Relaxed structures: CuC2N3

In CuC2N3, every Cu atom was replaced by Li, Ag or Au. Each began in the structure of CuC2N3, and the atoms and the lattice relaxed within its symmetry.

CuC2N3 (Cmcm), relaxed in rev-vdW-DF2 (VASP):
{"group": "Cmcm", "cell": {"a": 3.449, "b": 5.892, "c": 15.848}, "sites": [["C", "8f", 0, 0.1676, 0.6771], ["Cu", "4a", 0, 0, 0], ["N", "4c", 0, 0.2638, 0.75], ["N", "8f", 0, 0.1058, 0.6065]]}

CuC2N3 (Cmcm), relaxed in LDA (SIESTA):
{"group": "Cmcm", "cell": {"a": 3.231, "b": 5.511, "c": 15.367}, "sites": [["C", "8f", 0, 0.224, 0.6751], ["Cu", "4a", 0, 0, 0], ["N", "4c", 0, 0.3355, 0.75], ["N", "8f", 0, 0.156, 0.6012]]}

LiC2N3 (Cmcm), relaxed in rVV10 (our DFT code):
{"group": "Cmcm", "cell": {"a": 3.446, "b": 5.563, "c": 14.012}, "sites": [["C", "8f", 0, 0.3887, 0.6674], ["Li", "4a", 0, 0, 0], ["N", "4c", 0, 0.4918, 0.75], ["N", "8f", 0, 0.3218, 0.5873]]}

LiC2N3 (Cmcm), relaxed in LDA (SIESTA):
{"group": "Cmcm", "cell": {"a": 3.299, "b": 5.343, "c": 13.888}, "sites": [["C", "8f", 0, 0.4036, 0.667], ["Li", "4a", 0, 0, 0], ["N", "4c", 0, 0.4826, 0.25], ["N", "8f", 0, 0.3281, 0.5854]]}

AgC2N3 (Cmcm), relaxed in rVV10 (our DFT code):
{"group": "Cmcm", "cell": {"a": 3.461, "b": 5.946, "c": 16.496}, "sites": [["Ag", "4a", 0, 0, 0], ["C", "8f", 0, 0.2105, 0.6802], ["N", "4c", 0, 0.3095, 0.75], ["N", "8f", 0, 0.1457, 0.6129]]}

AgC2N3 (Cmcm), relaxed in LDA (SIESTA):
{"group": "Cmcm", "cell": {"a": 3.263, "b": 5.641, "c": 16.196}, "sites": [["Ag", "4a", 0, 0, 0], ["C", "8f", 0, 0.2337, 0.6788], ["N", "4c", 0, 0.342, 0.75], ["N", "8f", 0, 0.1657, 0.6089]]}

AuC2N3 (Cmcm), relaxed in rVV10 (our DFT code):
{"group": "Cmcm", "cell": {"a": 3.426, "b": 5.874, "c": 16.914}, "sites": [["Au", "4a", 0, 0, 0], ["C", "8f", 0, 0.1212, 0.6813], ["N", "4c", 0, 0.2177, 0.75], ["N", "8f", 0, 0.0616, 0.6152]]}

AuC2N3 (Cmcm), relaxed in rev-vdW-DF2 (VASP):
{"group": "Cmcm", "cell": {"a": 3.406, "b": 5.848, "c": 16.83}, "sites": [["Au", "4a", 0, 0, 0], ["C", "8f", 0, 0.1225, 0.681], ["N", "4c", 0, 0.2171, 0.75], ["N", "8f", 0, 0.0636, 0.6144]]}

AuC2N3 (Cmcm), relaxed in LDA (SIESTA):
{"group": "Cmcm", "cell": {"a": 3.225, "b": 5.501, "c": 16.816}, "sites": [["Au", "4a", 0, 0, 0], ["C", "8f", 0, 0.1302, 0.6809], ["N", "4c", 0, 0.2375, 0.75], ["N", "8f", 0, 0.0659, 0.6133]]}
